Relaxed structures from a DFT study of a regular O atom near the interface of amorphous HfO2 on amorphous InGa3Zn2O8

They can include metastable forms and reference structures, such as a clean host or a free molecule. Learned potentials proposed many of the starting structures, and made any amorphous part.

A reaction's end (Ga30HHf40In10O160Zn20, charge +1), relaxed in r2SCAN:
261
Lattice="11 0 0 0 11 0 0 0 25.96" pbc="T T T"
O 6.312 8.387 0.004
Ga 0.885 4.838 0.206
O 0.631 1.319 0.361
Ga 1.828 9.345 0.548
O 4.526 5.736 0.738
O 4.289 10.989 0.656
O 0.567 8.03 0.814
O 3.468 8.457 0.911
Zn 4.776 1.889 0.984
O 10.29 5.825 0.954
In 9.726 2.446 1.076
O 7.705 9.955 1.334
Zn 7.289 0.854 1.719
O 1.847 5.506 1.694
O 7.191 5.868 1.712
Zn 7.094 7.968 1.782
In 9.796 9.819 1.823
O 1.047 10.363 1.926
Ga 1.405 1.3 2.107
O 6.225 2.625 2.142
Zn 5.718 4.578 2.079
Ga 4.51 9.777 2.089
O 3.163 2.027 2.17
Ga 0.519 6.775 2.277
O 9.054 7.777 2.33
O 0.594 3.041 2.361
O 9.345 0.869 2.457
Ga 8.904 5.613 2.533
In 3.476 6.768 2.461
O 8.901 3.727 2.553
Zn 2.645 3.839 2.697
O 5.241 8.081 2.853
O 5.775 0.065 2.976
O 1.715 7.864 3.166
O 4.25 4.899 3.38
O 3.356 10.171 3.479
Zn 7.552 2.882 3.626
O 10.596 5.801 3.567
Zn 4.061 1.022 3.698
Ga 1.513 9.68 3.715
Ga 0.168 4.069 3.868
O 1.178 0.775 4.044
O 10.302 9.656 3.981
O 8.177 6.055 4.299
In 10.087 0.812 4.482
In 9.059 7.96 4.478
Ga 6.751 10.665 4.461
O 1.899 4.252 4.567
Ga 5.463 7.892 4.699
O 7.106 8.901 4.691
O 8.023 0.994 4.921
O 3.473 6.898 4.862
O 10.23 2.973 5.013
O 6.619 3.561 5.12
Ga 3.462 5.049 5.155
O 3.699 1.992 5.261
Ga 7.21 5.203 5.564
O 1.614 9.358 5.577
O 5.893 6.455 5.723
O 5.874 0.265 5.966
In 1.9 1.294 5.989
Ga 2.74 8.046 6.071
Zn 5.066 2.922 6.18
O 4.555 8.716 6.315
O 9.72 7.933 6.448
O 10.81 0.366 6.537
Zn 10.995 9.358 6.639
Ga 7.467 1.143 6.745
Ga 10.421 3.412 6.779
O 4.081 4.562 6.841
Ga 4.715 10.412 7.074
O 10.51 5.169 7.246
O 1.047 2.699 7.288
O 7.916 5.205 7.301
O 3.015 0.058 7.376
Zn 5.58 7.265 7.397
O 6.316 2.333 7.583
O 9.087 2.333 7.579
Ga 9.116 6.624 7.586
O 2.012 7.461 7.658
O 8.307 10.788 7.779
Ga 9.941 0.634 8.21
Zn 0.914 5.902 8.201
O 7.362 7.672 8.203
O 0.348 9.884 8.637
O 5.748 10.402 8.587
In 7.685 3.605 8.702
Ga 4.186 4.692 8.771
Ga 7.412 9.45 8.813
O 4.522 6.698 8.928
Ga 2.164 10.395 8.875
Zn 1.729 2.702 8.999
O 3.748 2.892 9.1
Zn 5.496 1.505 9.154
O 10.178 6.934 9.174
Ga 2.79 7.436 9.393
O 2.327 5.512 9.539
O 5.992 4.643 9.566
O 3.411 9.213 9.554
O 1.934 0.826 9.961
Ga 10.673 8.741 9.982
O 9.926 1.037 10.056
O 7.176 2.048 10.118
In 6.396 6.656 10.054
O 8.894 9.392 10.112
O 8.833 4.173 10.49
O 6.369 8.822 10.463
Ga 9.566 5.883 10.641
O 1.29 7.893 10.555
Ga 4.827 9.898 10.639
O 4.816 0.716 10.74
O 1.163 3.205 10.758
Ga 8.307 0.884 10.987
In 3.349 2.103 11.113
O 8.172 6.895 11.133
Zn 0.516 0.511 11.181
Ga 1.848 4.912 11.375
Zn 7.252 3.436 11.631
O 3.581 4.177 11.559
Ga 7.897 8.805 11.645
O 10.981 5.378 11.656
O 0.057 9.666 11.826
In 10.334 3.138 12.022
O 5.511 6.555 12.027
O 7.601 10.675 12.2
O 4.406 9.402 12.37
O 8.436 2.044 12.498
Ga 1.114 8.103 12.452
Ga 4.818 4.954 12.578
H 6.266 6.818 12.605
O 2.115 6.418 12.738
O 2.946 1.148 12.896
O 0.131 1.337 12.917
O 6.083 3.747 13.075
O 1.302 3.847 13.305
O 7.498 8.164 13.312
O 10.557 7.477 13.368
Zn 10.353 10.472 13.446
Zn 3.252 10.334 13.529
Zn 5.791 8.992 13.591
O 9.659 4.242 13.729
Hf 0.194 5.58 13.829
O 2.1 8.679 14.012
Hf 7.445 0.929 14.062
Hf 1.781 2.148 14.124
O 4.253 5.274 14.318
Zn 8.965 7.641 14.499
Hf 3.179 6.975 14.634
O 8.842 10.721 14.698
O 5.75 1.844 14.96
O 4.926 7.926 14.985
O 6.126 10.394 15.123
O 0.287 10.506 15.127
Hf 5.322 3.8 15.217
O 8.571 2.168 15.302
O 1.623 5.767 15.276
O 3.055 10.817 15.41
O 3.194 2.896 15.467
O 7.05 4.91 15.606
O 10.015 5.951 15.572
Hf 8.923 4.181 15.695
O 0.697 1.927 15.809
Hf 9.981 0.829 16.088
O 8.034 7.905 16.137
Hf 1.545 9.419 16.164
Hf 4.721 0.568 16.289
Hf 6.192 8.699 16.475
O 2.702 7.67 16.567
O 10.976 8.068 16.782
O 10.975 4.038 16.938
Hf 0.636 6.138 17.02
Hf 1.902 2.974 17.18
O 5.295 3.959 17.198
O 4.759 9.784 17.508
O 9.969 10.381 17.534
O 5.481 7.166 17.624
O 6.069 1.14 17.701
O 8.443 4.275 17.667
O 3.536 1.74 17.828
Hf 9.124 8.468 17.805
O 9.591 1.834 17.864
Hf 6.805 5.529 17.857
O 2.116 10.076 17.906
O 2.161 4.84 17.975
O 7.368 9.571 18.035
Hf 3.636 8.071 18.424
O 1.093 1.772 18.627
O 8.207 6.798 18.686
Hf 10.088 3.639 18.836
Hf 5.292 2.758 18.869
O 10.751 5.746 18.862
O 1.679 7.538 19.03
Hf 10.167 0.451 19.25
Hf 2.706 0.464 19.338
Hf 6.566 10.992 19.358
O 6.135 4.678 19.51
O 3.842 6.402 19.64
O 10.12 8.388 19.588
O 6.987 2.068 19.852
Hf 1.795 5.629 19.907
O 4.682 0.919 20.002
O 3.446 9.418 20.027
O 8.87 4.488 20.209
O 0.828 10.734 20.186
O 8.475 10.804 20.165
O 0.753 3.91 20.29
O 4.169 3.415 20.439
Hf 9.457 6.45 20.436
O 9.9 2.091 20.458
Hf 0.916 8.738 20.559
O 6.224 9.774 21.006
O 2.384 1.58 21.139
Hf 4.74 5.304 21.192
Hf 7.646 3.286 21.313
O 0.405 6.744 21.279
O 8.091 7.665 21.336
Hf 0.591 2.325 21.524
O 2.672 5.578 21.737
Hf 4.418 9.036 21.863
Hf 8.183 9.603 21.856
Hf 4.215 2.003 22.034
O 6.633 4.891 22.024
O 5.321 7.171 22
O 10.329 9.446 21.972
O 2.323 8.414 22.1
O 9.129 5.648 22.433
O 6.232 2.14 22.509
O 4.232 10.951 22.52
O 4.242 3.97 22.91
Hf 7.262 6.656 22.949
O 8.705 2.813 22.968
O 0.485 3.491 23.128
Hf 1.659 6.745 23.079
O 0.456 0.939 23.224
O 7.266 8.684 23.521
O 8.728 10.749 23.518
Hf 10.729 10.154 23.783
Hf 9.656 4.39 23.903
O 3.184 1.707 24.025
O 0.371 8.191 23.977
O 4.299 8.909 24.012
Hf 7.111 2.188 24.408
O 3.132 6.354 24.4
O 0.34 5.78 24.516
O 5.821 5.958 24.479
Hf 3.938 10.847 24.554
O 6.082 0.292 24.674
Hf 1.278 2.186 24.659
O 8.535 6.493 24.709
Hf 4.157 4.479 24.8
O 1.921 10.276 24.94
O 8.054 3.89 25.116
Hf 7.526 9.966 25.165
O 5.434 2.994 25.402
Hf 10.221 7.344 25.399
Hf 4.661 7.452 25.364
O 10.695 3.491 25.529
O 2.349 3.818 25.486
O 9.638 9.399 25.532
Zn 7.224 5.465 25.818
O 8.209 1.242 25.883

A reaction's end (Ga30HHf40In10O160Zn20, charge +1), relaxed in r2SCAN:
261
Lattice="11 0 0 0 11 0 0 0 25.96" pbc="T T T"
O 6.304 8.395 0.012
Ga 0.886 4.844 0.189
O 0.632 1.312 0.356
Ga 1.826 9.352 0.548
O 4.534 5.738 0.733
O 4.293 10.98 0.658
O 0.519 8.079 0.845
O 10.299 5.839 0.943
O 3.46 8.452 0.905
Zn 4.79 1.879 0.981
In 9.741 2.434 1.077
O 7.727 9.947 1.332
Zn 7.308 0.843 1.722
O 1.848 5.515 1.672
O 7.192 5.855 1.727
Zn 7.092 7.968 1.785
In 9.811 9.795 1.827
O 1.067 10.368 1.938
Ga 1.416 1.289 2.104
O 6.246 2.616 2.139
Zn 5.721 4.562 2.074
Ga 4.515 9.77 2.089
O 3.171 2.018 2.162
O 0.607 3.029 2.349
Ga 0.527 6.777 2.272
In 3.485 6.761 2.444
O 9.029 7.759 2.363
O 9.362 0.857 2.463
Ga 8.905 5.628 2.549
O 8.946 3.734 2.565
Zn 2.628 3.831 2.668
O 5.247 8.073 2.849
O 5.789 0.054 2.968
O 1.732 7.859 3.159
O 4.239 4.88 3.355
O 3.373 10.163 3.492
Zn 7.577 2.889 3.614
O 10.607 5.806 3.559
Zn 4.075 1.018 3.69
Ga 1.53 9.672 3.723
Ga 0.141 4.058 3.841
O 10.31 9.638 3.991
O 1.188 0.764 4.053
O 8.214 6.024 4.351
In 10.1 0.792 4.494
O 1.876 4.248 4.541
In 9.062 7.948 4.508
Ga 6.762 10.653 4.456
Ga 5.467 7.869 4.696
O 7.106 8.888 4.702
O 8.038 0.973 4.93
O 3.493 6.882 4.85
O 10.239 2.959 5.012
O 6.628 3.564 5.094
Ga 3.443 5.027 5.112
O 3.703 2.013 5.236
Ga 7.226 5.179 5.607
O 1.613 9.325 5.583
O 5.918 6.445 5.732
O 5.867 0.27 5.945
In 1.916 1.305 5.983
Ga 2.755 8.024 6.062
Zn 5.093 2.903 6.154
O 4.564 8.695 6.311
O 9.709 7.922 6.489
O 10.844 0.365 6.562
Ga 7.465 1.126 6.747
Zn 10.997 9.351 6.653
Ga 10.455 3.41 6.77
O 4.06 4.543 6.793
Ga 4.727 10.393 7.054
O 1.098 2.74 7.275
O 10.468 5.16 7.272
O 3.033 0.058 7.362
O 7.859 5.188 7.39
Zn 5.63 7.273 7.398
O 9.139 2.326 7.584
O 6.344 2.358 7.553
Ga 9.072 6.623 7.632
O 2.047 7.434 7.659
O 8.334 10.774 7.764
Ga 9.948 0.631 8.23
Zn 0.876 5.952 8.183
O 7.369 7.658 8.261
O 5.78 10.383 8.547
O 0.379 9.846 8.647
Ga 4.025 4.708 8.668
In 7.795 3.542 8.771
Ga 7.445 9.459 8.833
O 4.556 6.634 8.886
Ga 2.191 10.376 8.858
Zn 1.73 2.641 9.002
Zn 5.513 1.453 9.098
O 3.748 2.915 9.11
O 10.195 6.917 9.199
Ga 2.836 7.432 9.393
O 2.335 5.5 9.507
O 3.459 9.198 9.514
O 5.949 4.586 9.582
O 1.925 0.799 9.95
O 7.161 1.995 10.002
Ga 10.705 8.711 9.995
O 9.932 1.048 10.075
O 8.929 9.347 10.106
In 6.343 6.721 10.167
H 5.809 3.965 10.314
O 6.411 8.879 10.485
O 8.851 4.179 10.572
O 1.347 7.863 10.566
O 4.782 0.706 10.68
Ga 9.584 5.886 10.675
Ga 4.832 9.899 10.663
O 1.231 3.189 10.775
Ga 8.276 1.038 11.017
In 3.336 2.08 11.137
Zn 0.51 0.418 11.162
O 8.156 6.859 11.185
Ga 1.893 4.927 11.337
O 3.574 4.125 11.645
O 0.029 5.341 11.644
Ga 7.947 8.88 11.676
O 0.043 9.599 11.822
O 5.204 6.644 11.891
In 10.462 3.058 12.038
O 7.649 10.749 12.188
Zn 7.838 3.983 12.418
O 4.45 9.349 12.361
O 8.48 2.096 12.544
Ga 1.136 8.08 12.466
Ga 4.798 5.053 12.589
O 2.085 6.354 12.772
O 2.986 1.089 12.901
O 0.161 1.23 12.907
O 6.119 3.917 13.123
Zn 5.692 8.095 13.175
O 1.126 3.697 13.44
O 10.583 7.444 13.372
O 7.6 8.291 13.357
Zn 10.316 10.424 13.444
O 9.431 4.378 13.596
Zn 3.423 10.284 13.583
Hf 0.176 5.539 13.816
O 2.109 8.666 14.017
Hf 7.406 0.849 14.064
Hf 1.8 1.987 14.195
O 4.206 5.274 14.344
Zn 8.98 7.595 14.516
Hf 3.127 6.953 14.667
O 8.831 10.701 14.727
O 5.729 1.886 14.91
O 4.906 7.908 14.934
O 0.272 10.506 15.114
Hf 5.305 3.822 15.217
O 6.133 10.478 15.2
O 8.568 2.174 15.286
O 1.583 5.742 15.286
O 3.004 10.898 15.382
O 3.171 2.875 15.48
O 7.044 4.923 15.632
O 10.002 5.908 15.554
Hf 8.897 4.16 15.75
O 0.69 1.877 15.877
Hf 9.952 0.821 16.1
O 8.013 7.872 16.147
Hf 1.521 9.429 16.165
Hf 4.724 0.592 16.272
Hf 6.181 8.744 16.359
O 2.676 7.676 16.57
O 10.945 8.066 16.763
O 10.944 4.028 16.944
Hf 0.604 6.14 17.022
Hf 1.886 2.977 17.198
O 5.275 3.984 17.201
O 4.723 9.779 17.436
O 9.967 10.38 17.545
O 5.468 7.2 17.589
O 6.042 1.168 17.702
O 8.419 4.288 17.687
Hf 6.772 5.574 17.849
Hf 9.078 8.481 17.807
O 3.511 1.772 17.862
O 9.561 1.838 17.873
O 2.088 10.11 17.895
O 2.137 4.853 17.973
O 7.34 9.595 18.002
Hf 3.651 8.083 18.404
O 1.061 1.795 18.665
O 8.187 6.811 18.702
Hf 5.28 2.783 18.87
Hf 10.079 3.639 18.853
O 10.735 5.75 18.863
O 1.676 7.552 19.027
Hf 6.566 0.011 19.348
Hf 2.704 0.473 19.345
Hf 10.169 0.461 19.252
O 6.113 4.711 19.505
O 3.841 6.415 19.631
O 10.107 8.39 19.582
O 6.982 2.088 19.849
Hf 1.793 5.647 19.904
O 4.685 0.93 20.007
O 3.47 9.436 20.003
O 8.862 4.496 20.219
O 0.826 10.739 20.198
O 8.471 10.809 20.158
O 0.743 3.929 20.301
O 4.164 3.425 20.446
Hf 9.448 6.457 20.439
O 9.887 2.098 20.471
Hf 0.899 8.74 20.548
O 6.224 9.784 20.991
O 2.388 1.584 21.145
Hf 4.743 5.316 21.183
Hf 7.647 3.285 21.32
O 0.4 6.752 21.279
O 8.085 7.672 21.341
Hf 0.594 2.33 21.517
O 2.674 5.588 21.731
Hf 4.419 9.045 21.848
Hf 8.172 9.612 21.853
Hf 4.22 2.009 22.034
O 6.634 4.896 22.021
O 5.319 7.179 21.998
O 10.317 9.443 21.972
O 2.326 8.423 22.077
O 9.126 5.657 22.445
O 6.236 2.143 22.515
O 4.24 10.955 22.519
O 4.245 3.976 22.911
O 8.71 2.809 22.972
Hf 7.258 6.662 22.953
O 0.489 3.488 23.127
Hf 1.667 6.758 23.07
O 0.456 0.941 23.219
O 7.249 8.695 23.516
O 8.72 10.759 23.513
Hf 10.722 10.159 23.777
Hf 9.663 4.385 23.896
O 3.19 1.708 24.026
O 0.393 8.204 23.982
O 4.294 8.911 24.005
Hf 7.116 2.193 24.414
O 3.13 6.354 24.4
O 0.341 5.785 24.502
O 5.823 5.964 24.478
Hf 3.943 10.848 24.553
O 6.085 0.299 24.685
Hf 1.283 2.182 24.656
O 8.524 6.528 24.719
Hf 4.159 4.48 24.799
O 1.927 10.285 24.943
O 8.053 3.906 25.107
Hf 7.527 9.963 25.162
O 5.438 2.998 25.407
Hf 10.225 7.347 25.388
Hf 4.66 7.456 25.355
O 10.697 3.492 25.528
O 2.35 3.818 25.482
O 9.631 9.401 25.513
Zn 7.229 5.478 25.824
O 8.218 1.253 25.889

A reaction's end (Ga30HHf40In10O160Zn20, charge +1), relaxed in HSE06:
261
Lattice="11 0 0 0 11 0 0 0 25.96" pbc="T T T"
O 6.307 8.403 0.016
Ga 0.871 4.86 0.19
O 0.629 1.332 0.363
Ga 1.819 9.349 0.555
O 4.51 5.758 0.731
O 4.285 10.992 0.655
O 0.595 8.004 0.787
O 10.274 5.84 0.943
O 3.463 8.471 0.91
Zn 4.759 1.896 0.991
In 9.736 2.442 1.087
O 7.71 9.97 1.331
Zn 7.282 0.862 1.712
O 1.833 5.5 1.682
O 7.192 5.872 1.711
Zn 7.094 7.975 1.793
In 9.78 9.836 1.844
O 1.018 10.355 1.926
Ga 1.395 1.289 2.118
O 6.222 2.62 2.139
Zn 5.721 4.584 2.099
Ga 4.501 9.776 2.087
O 3.146 2.023 2.174
Ga 0.514 6.771 2.266
O 9.066 7.8 2.328
O 0.586 3.019 2.379
O 9.345 0.877 2.473
O 8.901 3.726 2.537
Ga 8.91 5.608 2.523
In 3.463 6.769 2.454
Zn 2.629 3.839 2.694
O 5.218 8.08 2.857
O 5.765 0.054 2.978
O 1.713 7.857 3.145
O 4.232 4.912 3.365
O 10.601 5.784 3.545
O 3.332 10.168 3.456
Zn 7.568 2.865 3.615
Zn 4.037 1.006 3.693
Ga 1.503 9.663 3.721
Ga 0.174 4.062 3.874
O 10.298 9.656 3.986
O 1.175 0.75 4.061
O 8.193 6.069 4.274
Ga 6.752 10.649 4.45
In 10.095 0.805 4.5
In 9.061 7.965 4.477
O 1.904 4.257 4.562
Ga 5.452 7.885 4.697
O 7.104 8.885 4.657
O 8.03 0.96 4.931
O 3.463 6.893 4.872
O 10.251 2.965 5.024
O 6.608 3.584 5.067
Ga 3.461 5.053 5.151
O 3.696 1.936 5.28
Ga 7.221 5.209 5.521
O 1.62 9.316 5.579
O 5.9 6.446 5.7
O 5.888 0.218 5.967
In 1.912 1.231 6.01
Zn 5.081 2.902 6.136
Ga 2.758 8.028 6.106
O 4.574 8.689 6.318
O 9.734 7.907 6.436
O 10.818 0.334 6.547
Zn 0.014 9.33 6.665
Ga 7.465 1.077 6.752
Ga 10.471 3.397 6.788
O 4.095 4.528 6.82
Ga 4.74 10.371 7.088
O 7.949 5.204 7.24
O 1.072 2.638 7.301
O 10.544 5.14 7.291
O 3.036 0.003 7.389
Zn 5.659 7.238 7.396
O 6.338 2.317 7.534
O 9.12 2.316 7.558
Ga 9.136 6.615 7.593
O 2.058 7.439 7.697
O 8.33 10.76 7.794
Ga 9.945 0.64 8.203
O 7.4 7.646 8.229
Zn 0.93 5.913 8.258
In 7.716 3.604 8.601
O 0.406 9.838 8.65
O 5.787 10.389 8.583
Ga 4.237 4.668 8.744
Ga 7.451 9.415 8.844
O 4.561 6.64 8.879
Ga 2.208 10.344 8.901
Zn 1.775 2.667 9.01
Zn 5.513 1.492 9.13
O 3.783 2.887 9.134
O 10.198 6.92 9.185
Ga 2.859 7.396 9.431
O 6.051 4.612 9.567
O 2.371 5.482 9.584
O 3.469 9.18 9.583
O 1.98 0.787 9.976
O 9.953 1 10.045
O 7.235 2.001 10.005
Ga 10.725 8.719 9.997
O 8.944 9.333 10.127
In 6.347 6.643 10.156
O 8.891 4.158 10.373
O 6.426 8.835 10.478
Ga 9.559 5.871 10.632
O 1.337 7.864 10.576
Ga 4.874 9.893 10.675
O 4.873 0.716 10.75
O 1.129 3.164 10.751
Ga 8.336 0.898 10.978
In 3.368 2.031 11.136
Zn 0.535 0.491 11.18
O 8.153 6.848 11.165
Zn 7.267 3.443 11.383
Ga 1.84 4.839 11.375
O 10.979 5.356 11.649
O 3.539 4.047 11.686
Ga 7.952 8.795 11.674
O 0.101 9.642 11.832
O 5.135 6.699 11.852
In 10.308 3.122 12.007
O 7.697 10.681 12.191
O 4.517 9.423 12.401
O 8.363 2.096 12.452
Ga 4.688 5.122 12.52
Ga 1.143 8.075 12.466
O 6.21 4.071 12.827
O 2.105 6.361 12.778
O 2.913 1.091 12.909
O 0.091 1.325 12.907
Zn 5.687 8.097 13.178
O 1.257 3.793 13.324
O 10.598 7.46 13.386
O 7.599 8.24 13.369
Zn 10.363 10.434 13.445
H 6.784 4.473 13.527
Zn 3.401 10.301 13.584
O 9.63 4.236 13.688
Hf 0.19 5.549 13.811
Hf 7.417 0.824 14.048
O 2.126 8.657 14.028
Hf 1.728 2.086 14.12
O 4.253 5.259 14.314
Zn 8.978 7.577 14.539
Hf 3.132 6.948 14.673
O 8.861 10.686 14.705
O 5.686 1.892 14.854
O 4.924 7.88 14.953
O 0.31 10.538 15.128
O 6.999 4.671 15.192
O 6.17 10.477 15.232
O 8.543 2.107 15.276
Hf 5.149 3.761 15.329
O 1.591 5.745 15.3
O 3.054 10.836 15.425
O 3.124 2.907 15.5
O 9.977 5.908 15.539
Hf 8.844 4.123 15.611
O 0.647 1.951 15.817
Hf 9.957 0.82 16.085
O 8.009 7.824 16.201
Hf 1.544 9.427 16.167
Hf 4.75 0.535 16.285
Hf 6.194 8.716 16.376
O 2.697 7.689 16.572
O 10.94 8.067 16.772
O 10.922 4.035 16.972
Hf 0.547 6.115 17.002
Hf 1.836 2.978 17.2
O 5.321 4.054 17.243
O 4.759 9.773 17.463
O 8.334 4.387 17.564
O 5.471 7.206 17.627
O 9.975 10.397 17.55
O 6.028 1.192 17.716
Hf 9.097 8.507 17.826
O 3.504 1.81 17.873
O 9.533 1.862 17.86
O 2.135 10.077 17.908
O 2.104 4.862 17.966
Hf 6.769 5.634 18.038
O 7.356 9.615 18
Hf 3.628 8.098 18.423
O 1.046 1.736 18.622
Hf 9.999 3.678 18.82
O 8.159 6.876 18.788
Hf 5.252 2.775 18.899
O 10.697 5.782 18.861
O 1.671 7.575 19.061
Hf 10.169 0.497 19.245
Hf 2.691 0.478 19.343
Hf 6.567 0.019 19.355
O 6.089 4.716 19.601
O 3.815 6.406 19.643
O 10.098 8.404 19.604
O 6.954 2.107 19.871
Hf 1.768 5.663 19.891
O 4.668 0.943 20.008
O 3.485 9.446 20.019
O 0.694 3.935 20.247
O 8.776 4.531 20.161
O 0.82 10.744 20.184
O 8.469 10.829 20.161
O 9.877 2.129 20.453
O 4.15 3.432 20.472
Hf 9.446 6.472 20.464
Hf 0.881 8.757 20.573
O 6.23 9.807 21.004
O 2.359 1.615 21.135
Hf 4.689 5.326 21.239
Hf 7.601 3.329 21.344
O 0.386 6.766 21.29
O 8.104 7.694 21.382
Hf 0.569 2.371 21.515
O 2.626 5.586 21.734
Hf 4.416 9.067 21.859
Hf 8.179 9.635 21.867
O 5.307 7.198 21.999
O 10.319 9.481 21.982
Hf 4.189 2.021 22.053
O 6.588 4.917 22.073
O 2.319 8.431 22.087
O 9.092 5.621 22.413
O 6.205 2.176 22.527
O 4.221 10.973 22.528
O 4.202 3.99 22.932
O 8.672 2.835 22.977
Hf 7.241 6.681 22.958
O 0.457 3.51 23.127
Hf 1.65 6.774 23.081
O 0.441 0.966 23.224
O 7.252 8.713 23.529
O 8.726 10.761 23.535
Hf 10.726 10.178 23.794
Hf 9.632 4.409 23.916
O 3.162 1.713 24.031
O 0.354 8.209 23.968
O 4.29 8.931 24.012
Hf 7.09 2.212 24.425
O 3.126 6.38 24.396
O 0.326 5.799 24.509
O 5.809 5.991 24.488
Hf 3.925 10.86 24.562
O 6.077 0.313 24.685
Hf 1.26 2.207 24.659
O 8.541 6.496 24.687
Hf 4.14 4.509 24.82
O 1.912 10.282 24.949
O 8.035 3.909 25.119
Hf 7.521 9.984 25.171
O 5.409 3.016 25.412
Hf 10.216 7.366 25.399
Hf 4.653 7.48 25.368
O 10.681 3.504 25.535
O 2.331 3.838 25.475
O 9.64 9.411 25.541
Zn 7.219 5.493 25.814
O 8.205 1.271 25.89
